Relaxed point defects in Zr11C8 (C2/m)

Each is one defect in a periodic cell, named by the atoms that it adds and removes. Nearby atoms may have rearranged, and its site needn't be the most stable one. Unless it was free, the lattice is the bulk crystal's, which may come from another functional.

One interstitial He atom (C24HeZr33, net moment 3.2 μB), relaxed in r2SCAN with the lattice free:
58
Lattice="3.8051 0.0002 -10.7703 4.8507 5.006 10.8029 9.7014 -0.0004 21.6061" pbc="T T T"
Zr 4.788 1.641 -5.444
Zr 6.642 1.642 -2.846
C 4.861 1.644 -1.319
Zr 2.994 1.641 0.007
Zr 4.811 1.642 2.719
Zr 7.721 3.308 2.741
C 8.676 1.642 3.895
C 8.675 4.979 3.888
C 2.939 1.641 3.99
C 5.848 3.31 3.964
Zr 6.776 1.644 5.362
Zr 3.914 3.309 5.364
Zr 9.639 3.31 5.359
Zr 6.778 4.979 5.359
C 10.612 1.64 6.734
C 10.613 4.979 6.733
C 4.878 1.642 6.828
C 7.705 3.31 6.757
Zr 8.738 1.643 8.007
Zr 5.834 3.314 7.977
Zr 11.492 3.31 7.958
Zr 8.739 4.979 8.005
C 9.712 3.308 9.484
Zr 10.565 1.647 10.72
Zr 10.548 4.979 10.72
Zr 7.845 3.31 10.81
C 8.696 1.641 12.042
C 8.687 4.978 12.042
Zr 12.572 1.643 13.544
Zr 9.662 3.309 13.522
Zr 6.909 1.641 13.57
Zr 6.909 4.978 13.568
Zr 12.564 4.978 13.557
C 13.526 3.309 14.698
C 10.698 1.641 14.767
C 7.79 3.31 14.793
C 10.697 4.978 14.772
Zr 8.765 1.642 16.167
Zr 11.627 3.307 16.165
Zr 8.763 4.978 16.167
Zr 14.489 4.979 16.164
C 15.463 3.311 17.537
C 12.556 1.641 17.56
C 9.729 3.309 17.631
C 12.555 4.978 17.559
Zr 10.685 1.637 18.78
Zr 13.588 3.308 18.81
Zr 10.689 4.979 18.775
Zr 16.345 4.979 18.76
C 14.572 4.978 20.293
He 10.404 4.976 21.06
Zr 15.416 3.304 21.522
Zr 12.706 4.978 21.608
C 13.547 3.309 22.846
Zr 14.515 4.978 24.326
Zr 11.76 3.31 24.373
C 12.641 4.978 25.595
C 14.579 4.978 28.434
